Relaxed surfaces of FeSn2 (I4/mcm)

Miller indices refer to the conventional cell with roughly a = 6.5 Å, c = 5.3 Å. A slab's termination, or an adsorbate's site, needn't be the most stable one. Unless it was free, the lattice is the bulk crystal's, which may come from another functional.

A (101) slab with OH added as an adsorbate (Fe12HOSn24, net moment 0.7 μB), relaxed in RPBE with the first 18 atoms held:
38
Lattice="6.6471 0 0 0 8.5526 0 0 0 25.4753" pbc="T T F"
Sn 1.312 1.513 5.901
Sn 4.635 5.789 5.901
Sn 4.524 0.897 6.398
Sn 1.201 5.173 6.398
Fe 3.269 3.494 6.501
Fe 6.592 7.77 6.501
Sn 5.642 3.414 7.865
Sn 2.318 7.691 7.865
Fe 6.631 0.842 8.417
Fe 3.307 5.118 8.417
Sn 2.211 2.516 8.755
Sn 5.535 6.792 8.755
Sn 4.383 0.873 10.042
Sn 1.059 5.149 10.042
Fe 6.645 2.558 10.472
Fe 3.322 6.834 10.472
Sn 4.411 4.213 10.781
Sn 1.088 8.489 10.781
Sn 2.244 2.558 12.197
Sn 5.57 6.834 12.171
Fe 0 4.207 12.502
Fe 3.325 8.506 12.509
Sn 5.574 1.622 12.929
Sn 2.257 5.908 12.933
Sn 4.437 4.241 14.235
Sn 1.119 8.548 14.243
Fe 0.004 5.918 14.538
Fe 3.323 1.665 14.653
Sn 1.002 3.307 15.049
Sn 4.366 7.63 15.029
Sn 2.137 5.882 16.437
Sn 5.552 1.573 16.525
Fe 0.026 7.521 16.45
Fe 3.378 3.344 16.594
Sn 5.362 5.261 17.069
Sn 2.35 0.572 17.193
O 2.366 2.738 18.175
H 2.874 2.744 19.005

A (101) slab with OH added as an adsorbate (Fe12HOSn24, net moment 0.1 μB), relaxed in RPBE with the first 18 atoms held:
38
Lattice="6.6471 0 0 0 8.5526 0 0 0 25.4753" pbc="T T F"
Sn 1.312 1.513 5.901
Sn 4.635 5.789 5.901
Sn 4.524 0.897 6.398
Sn 1.201 5.173 6.398
Fe 3.269 3.494 6.501
Fe 6.592 7.77 6.501
Sn 5.642 3.414 7.865
Sn 2.318 7.691 7.865
Fe 6.631 0.842 8.417
Fe 3.307 5.118 8.417
Sn 2.211 2.516 8.755
Sn 5.535 6.792 8.755
Sn 4.383 0.873 10.042
Sn 1.059 5.149 10.042
Fe 6.645 2.558 10.472
Fe 3.322 6.834 10.472
Sn 4.411 4.213 10.781
Sn 1.088 8.489 10.781
Sn 2.244 2.559 12.182
Sn 5.562 6.831 12.19
Fe 0.001 4.215 12.504
Fe 3.324 8.493 12.491
Sn 5.583 1.632 12.926
Sn 2.264 5.892 12.934
Sn 1.113 8.517 14.209
Sn 4.453 4.283 14.261
Fe 3.346 1.658 14.55
Fe 0.011 5.917 14.577
Sn 1.031 3.317 15.057
Sn 4.34 7.648 15.058
Fe 0.003 7.584 16.444
Fe 3.427 3.263 16.475
Sn 5.46 1.582 16.566
Sn 1.973 5.742 16.702
Sn 2.026 0.949 17.049
Sn 5.374 5.271 17.256
O 0.649 4.776 18.349
H 0.869 3.834 18.485
